Relaxed structures: C2/m As2Te3(001) on I41/a BaWO4(112)

4 cells of As2Te3(001) on 2 of BaWO4(112), with [010] along [1-10]; the film is strained by +1.4% and −1.4% in the plane and +0.5% along its normal. The learned potential PET-MAD placed the film on the substrate, for up to three pairs of terminations. DFT then relaxed up to 6 Å on each side of the interface, with the rest of the substrate held and the rest of the film rigid, and the same atoms of each slab alone.

The interface (48 As, 24 Ba, 96 O, 72 Te and 24 W atoms), relaxed in r2SCAN+rVV10:
264
Lattice="0 7.9324 0 -14.8554 0 0 0 0 64" pbc="T T F"
O -14.087 6.299 6.898
O -6.659 6.299 6.898
O -10.067 6.53 7.693
O -2.64 6.53 7.693
O -12.178 0.56 7.919
O -4.75 0.56 7.919
O -9.509 1.484 8.235
O -2.081 1.484 8.235
W -10.593 0.067 8.522
W -3.166 0.067 8.522
W -14.314 5.858 8.545
W -6.886 5.858 8.545
Ba -14.332 1.808 8.637
Ba -6.904 1.808 8.637
Ba -10.501 4.049 8.569
Ba -3.073 4.049 8.569
O -7.915 4.368 8.604
O -0.487 4.368 8.604
O -12.716 5.38 9.22
O -5.288 5.38 9.22
O -7.519 7.299 9.436
O -0.091 7.299 9.436
O -12.099 2.469 10.176
O -4.671 2.469 10.176
O -10.669 7.617 10.278
O -3.241 7.617 10.278
O -7.858 2.504 11.04
O -0.43 2.504 11.04
O -10.049 4.383 11.211
O -2.621 4.383 11.211
O -14.829 5.342 11.713
O -7.401 5.342 11.713
W -12.172 2.002 11.896
W -4.744 2.002 11.896
W -8.468 3.934 11.911
W -1.04 3.934 11.911
Ba -12.183 5.97 11.872
Ba -4.755 5.97 11.872
Ba -8.479 7.89 11.91
Ba -1.052 7.89 11.91
O -13.238 0.581 12.044
O -5.81 0.581 12.044
O -10.58 1.574 12.581
O -3.152 1.574 12.581
O -12.812 3.406 12.792
O -5.385 3.406 12.792
O -9.982 6.358 13.529
O -2.554 6.358 13.529
O -8.557 3.557 13.649
O -1.129 3.557 13.649
O -13.154 6.51 14.386
O -5.726 6.51 14.386
O -7.959 0.409 14.597
O -0.531 0.409 14.597
O -12.717 1.423 15.078
O -5.29 1.423 15.078
W -13.781 0 15.266
W -6.354 0 15.266
Ba -10.067 1.983 15.266
Ba -2.64 1.983 15.266
Ba -13.781 3.966 15.266
Ba -6.354 3.966 15.266
W -10.067 5.949 15.266
W -2.64 5.949 15.266
O -11.131 4.526 15.454
O -3.704 4.526 15.454
O -8.462 5.54 15.935
O -1.034 5.54 15.935
O -10.694 7.372 16.145
O -3.267 7.372 16.145
O -7.864 2.392 16.882
O -0.436 2.392 16.882
O -13.867 7.523 17.003
O -6.439 7.523 17.003
O -11.036 2.543 17.739
O -3.609 2.543 17.739
O -13.269 4.375 17.95
O -5.841 4.375 17.95
O -10.599 5.389 18.431
O -3.172 5.389 18.431
Ba -11.663 0 18.619
Ba -4.236 0 18.619
W -7.949 1.983 18.619
W -0.522 1.983 18.619
W -11.663 3.966 18.619
W -4.236 3.966 18.619
Ba -7.949 5.949 18.619
Ba -0.522 5.949 18.619
O -9.013 0.56 18.807
O -1.586 0.56 18.807
O -13.772 1.574 19.288
O -6.344 1.574 19.288
O -8.576 3.406 19.499
O -1.149 3.406 19.499
O -13.174 6.358 20.235
O -5.746 6.358 20.235
O -11.749 3.557 20.356
O -4.321 3.557 20.356
O -8.919 6.51 21.093
O -1.491 6.51 21.093
O -11.182 0.314 21.33
O -3.749 0.353 21.321
O -8.526 1.399 21.795
O -1.087 1.406 21.806
Ba -5.864 1.998 21.945
Ba -13.267 1.986 21.956
Ba -9.531 3.966 22.005
Ba -2.113 3.966 21.992
W -13.253 5.963 21.974
W -5.838 5.979 21.977
W -9.567 7.899 22.005
W -2.137 7.907 21.988
O -14.316 4.551 22.163
O -6.898 4.563 22.183
O -11.67 5.521 22.678
O -4.248 5.548 22.661
O -13.892 7.375 22.86
O -6.467 7.394 22.865
O -10.992 2.26 23.475
O -3.715 2.392 23.478
O -9.603 7.446 23.735
O -2.196 7.451 23.711
O -14.203 2.539 24.408
O -6.768 2.555 24.45
O -1.579 4.473 24.666
O -9.008 4.44 24.765
W -11.101 1.871 25.223
W -3.673 1.944 25.212
O -13.805 5.439 25.25
O -6.368 5.479 25.235
Ba -14.784 0.077 25.305
Ba -7.357 0.115 25.34
W -14.841 3.958 25.325
Ba -11.222 5.831 25.339
Ba -3.781 5.854 25.305
W -7.376 3.987 25.367
O -12.166 0.444 25.474
O -4.696 0.489 25.527
O -2.006 1.577 25.657
O -9.517 1.501 25.921
O -11.746 3.297 26.041
O -4.213 3.34 26.152
O -0.172 3.515 26.989
O -7.489 3.558 27.044
As -9.936 3.36 28.462
As -9.878 7.237 28.498
As -2.454 1.344 28.598
As -2.431 5.288 28.575
Te -4.941 5.316 29.235
Te -12.38 7.24 29.163
Te -4.963 1.342 29.311
Te -12.413 3.302 29.339
Te -8.865 1.365 29.911
Te -8.883 5.276 30.045
Te -1.459 3.31 30.122
Te -1.43 7.277 30.087
As -11.612 1.373 31.227
As -11.619 5.278 31.246
As -4.228 7.282 31.215
As -4.171 3.316 31.293
Te -14.066 1.329 32.372
Te -6.667 3.314 32.404
Te -14.081 5.303 32.395
Te -6.661 7.283 32.375
Te -3.146 1.341 32.984
Te -10.578 3.303 32.951
Te -3.147 5.308 33.014
Te -10.564 7.261 33.031
As -5.626 1.345 34.126
As -13.054 3.328 34.126
As -5.626 5.311 34.126
As -13.054 7.294 34.126
Te -8.321 1.285 35.59
Te -0.894 3.268 35.59
Te -8.321 5.251 35.59
Te -0.894 7.234 35.59
Te -12.19 1.319 36.08
Te -4.762 3.303 36.08
Te -12.19 5.286 36.08
Te -4.762 7.269 36.08
As -14.633 1.3 37.084
As -7.205 3.283 37.084
As -14.633 5.266 37.084
As -7.205 7.249 37.084
As -3.308 1.37 38.382
As -10.736 3.353 38.382
As -3.308 5.337 38.382
As -10.736 7.32 38.382
Te -5.753 1.341 39.397
Te -13.18 3.324 39.397
Te -5.753 5.307 39.397
Te -13.18 7.29 39.397
Te -9.634 1.38 39.889
Te -2.207 3.363 39.889
Te -9.634 5.346 39.889
Te -2.207 7.329 39.889
As -12.322 1.329 41.338
As -4.895 3.313 41.338
As -12.322 5.296 41.338
As -4.895 7.279 41.338
Te -0.007 1.309 42.404
Te -7.434 3.292 42.404
Te -0.007 5.275 42.404
Te -7.434 7.258 42.404
Te -3.909 1.351 43.109
Te -11.337 3.335 43.109
Te -3.909 5.318 43.109
Te -11.337 7.301 43.109
As -6.447 1.345 44.166
As -13.875 3.328 44.166
As -6.447 5.311 44.166
As -13.875 7.294 44.166
Te -9.142 1.285 45.63
Te -1.714 3.268 45.63
Te -9.142 5.251 45.63
Te -1.714 7.234 45.63
Te -13.011 1.319 46.119
Te -5.583 3.303 46.119
Te -13.011 5.286 46.119
Te -5.583 7.269 46.119
As -0.598 1.3 47.124
As -8.026 3.283 47.124
As -0.598 5.266 47.124
As -8.026 7.249 47.124
As -4.129 1.37 48.422
As -11.557 3.353 48.422
As -4.129 5.337 48.422
As -11.557 7.32 48.422
Te -6.574 1.341 49.437
Te -14.001 3.324 49.437
Te -6.574 5.307 49.437
Te -14.001 7.29 49.437
Te -10.455 1.38 49.928
Te -3.028 3.363 49.928
Te -10.455 5.346 49.928
Te -3.028 7.329 49.928
As -13.143 1.329 51.378
As -5.716 3.313 51.378
As -13.143 5.296 51.378
As -5.716 7.279 51.378
Te -0.805 1.335 52.458
Te -8.232 3.318 52.458
Te -0.805 5.302 52.458
Te -8.232 7.285 52.458
Te -4.722 1.332 53.159
Te -12.15 3.316 53.159
Te -4.722 5.299 53.159
Te -12.15 7.282 53.159
As -7.228 1.335 54.24
As -14.656 3.318 54.24
As -7.228 5.301 54.24
As -14.656 7.284 54.24
Te -9.966 1.342 55.635
Te -2.538 3.325 55.635
Te -9.966 5.308 55.635
Te -2.538 7.291 55.635
Te -13.855 1.336 56.21
Te -6.427 3.319 56.21
Te -13.855 5.303 56.21
Te -6.427 7.286 56.21
As -1.448 1.343 57.085
As -8.876 3.326 57.085
As -1.448 5.309 57.085
As -8.876 7.292 57.085

The strained slab of C2/m As2Te3(001) alone (48 As and 72 Te atoms), relaxed in r2SCAN+rVV10:
120
Lattice="0 7.9324 0 -14.8554 0 0 0 0 43.2" pbc="T T F"
As -2.57 1.326 7.329
As -9.997 3.309 7.329
As -2.57 5.292 7.328
As -9.996 7.275 7.329
Te -5.034 1.325 8.139
Te -12.461 3.308 8.139
Te -5.035 5.291 8.139
Te -12.461 7.274 8.139
Te -8.958 1.326 8.83
Te -1.532 3.309 8.829
Te -8.959 5.292 8.83
Te -1.532 7.275 8.829
As -11.678 1.332 10.1
As -4.251 3.316 10.099
As -11.678 5.298 10.1
As -4.251 7.28 10.099
Te -14.142 1.328 11.233
Te -6.714 3.311 11.233
Te -14.142 5.294 11.233
Te -6.714 7.277 11.233
Te -3.203 1.327 11.842
Te -10.63 3.31 11.843
Te -3.202 5.293 11.843
Te -10.63 7.276 11.843
As -5.686 1.34 12.974
As -13.114 3.323 12.974
As -5.686 5.306 12.974
As -13.114 7.289 12.974
Te -8.382 1.28 14.438
Te -0.954 3.263 14.438
Te -8.382 5.246 14.438
Te -0.954 7.229 14.438
Te -12.25 1.315 14.927
Te -4.822 3.298 14.927
Te -12.25 5.281 14.927
Te -4.822 7.264 14.927
As -14.693 1.295 15.932
As -7.265 3.278 15.932
As -14.693 5.261 15.932
As -7.265 7.244 15.932
As -3.368 1.365 17.23
As -10.796 3.349 17.23
As -3.368 5.332 17.23
As -10.796 7.315 17.23
Te -5.813 1.336 18.245
Te -13.241 3.319 18.245
Te -5.813 5.302 18.245
Te -13.241 7.285 18.245
Te -9.695 1.375 18.736
Te -2.267 3.358 18.736
Te -9.695 5.341 18.736
Te -2.267 7.324 18.736
As -12.383 1.325 20.186
As -4.955 3.308 20.186
As -12.383 5.291 20.186
As -4.955 7.274 20.186
Te -0.067 1.304 21.252
Te -7.494 3.287 21.252
Te -0.067 5.27 21.252
Te -7.494 7.253 21.252
Te -3.969 1.347 21.957
Te -11.397 3.33 21.957
Te -3.969 5.313 21.957
Te -11.397 7.296 21.957
As -6.507 1.34 23.013
As -13.935 3.323 23.013
As -6.507 5.306 23.013
As -13.935 7.289 23.013
Te -9.202 1.28 24.478
Te -1.775 3.263 24.478
Te -9.202 5.246 24.478
Te -1.775 7.229 24.478
Te -13.071 1.315 24.967
Te -5.643 3.298 24.967
Te -13.071 5.281 24.967
Te -5.643 7.264 24.967
As -0.659 1.295 25.972
As -8.086 3.278 25.972
As -0.659 5.261 25.972
As -8.086 7.244 25.972
As -4.189 1.365 27.27
As -11.617 3.349 27.27
As -4.189 5.332 27.27
As -11.617 7.315 27.27
Te -6.634 1.336 28.284
Te -14.062 3.319 28.284
Te -6.634 5.302 28.284
Te -14.062 7.285 28.284
Te -10.515 1.375 28.776
Te -3.088 3.358 28.776
Te -10.515 5.341 28.776
Te -3.088 7.324 28.776
As -13.204 1.325 30.226
As -5.776 3.308 30.226
As -13.204 5.291 30.226
As -5.776 7.274 30.226
Te -0.865 1.33 31.306
Te -8.293 3.314 31.306
Te -0.865 5.297 31.306
Te -8.293 7.28 31.306
Te -4.783 1.328 32.007
Te -12.21 3.311 32.007
Te -4.783 5.294 32.007
Te -12.21 7.277 32.007
As -7.288 1.33 33.088
As -14.716 3.313 33.088
As -7.288 5.296 33.088
As -14.716 7.279 33.088
Te -10.026 1.337 34.483
Te -2.598 3.32 34.483
Te -10.026 5.303 34.483
Te -2.598 7.286 34.483
Te -13.915 1.331 35.058
Te -6.487 3.314 35.058
Te -13.915 5.298 35.058
Te -6.487 7.281 35.058
As -1.508 1.338 35.932
As -8.936 3.321 35.932
As -1.508 5.304 35.932
As -8.936 7.287 35.932
